Relaxed structures: Cu3Sn with Pt on 6 of 30 Cu sites and Sb on 2 of 10 Sn sites

The cell and atoms relaxed within their starting symmetry. The learned potential PET-MAD chose the sites of any additives.

The crystal (Cu24Pt6Sb2Sn8), relaxed in r2SCAN:
{"group": "Pm", "cell": {"a": 5.495, "b": 4.364, "c": 24.588, "beta": 95.88}, "sites": [["Cu", "1a", 0.0136, 0, 0.0583], ["Cu", "1a", 0.0369, 0, 0.5713], ["Cu", "1a", 0.1148, 0, 0.2598], ["Cu", "1a", 0.1323, 0, 0.7639], ["Cu", "1a", 0.2112, 0, 0.9692], ["Cu", "1a", 0.2292, 0, 0.4622], ["Cu", "1a", 0.3288, 0, 0.6619], ["Cu", "1a", 0.3446, 0, 0.1716], ["Cu", "1a", 0.4408, 0, 0.8546], ["Cu", "1a", 0.4457, 0, 0.3755], ["Cu", "1a", 0.5393, 0, 0.5735], ["Cu", "1a", 0.6381, 0, 0.7652], ["Cu", "1b", 0.0716, 0.5, 0.6324], ["Cu", "1b", 0.4584, 0.5, 0.4324], ["Cu", "1b", 0.5597, 0.5, 0.1396], ["Cu", "1b", 0.5653, 0.5, 0.6321], ["Cu", "1b", 0.6555, 0.5, 0.8241], ["Cu", "1b", 0.6595, 0.5, 0.3436], ["Cu", "1b", 0.7778, 0.5, 0.5441], ["Cu", "1b", 0.7824, 0.5, 0.0274], ["Cu", "1b", 0.8685, 0.5, 0.7365], ["Cu", "1b", 0.8689, 0.5, 0.2304], ["Cu", "1b", 0.9621, 0.5, 0.4346], ["Cu", "1b", 0.9825, 0.5, 0.9386], ["Pt", "1a", 0.7221, 0, 0.9623], ["Pt", "1a", 0.8354, 0, 0.164], ["Pt", "1a", 0.9391, 0, 0.3671], ["Pt", "1b", 0.1607, 0.5, 0.8321], ["Pt", "1b", 0.2716, 0.5, 0.0349], ["Pt", "1b", 0.3709, 0.5, 0.2363], ["Sb", "1a", 0.7353, 0, 0.471], ["Sb", "1b", 0.2724, 0.5, 0.5343], ["Sn", "1a", 0.5378, 0, 0.0671], ["Sn", "1a", 0.6389, 0, 0.2703], ["Sn", "1a", 0.8339, 0, 0.6677], ["Sn", "1a", 0.9258, 0, 0.8646], ["Sn", "1b", 0.0744, 0.5, 0.1328], ["Sn", "1b", 0.1731, 0.5, 0.3337], ["Sn", "1b", 0.3639, 0.5, 0.7303], ["Sn", "1b", 0.4574, 0.5, 0.9287]]}
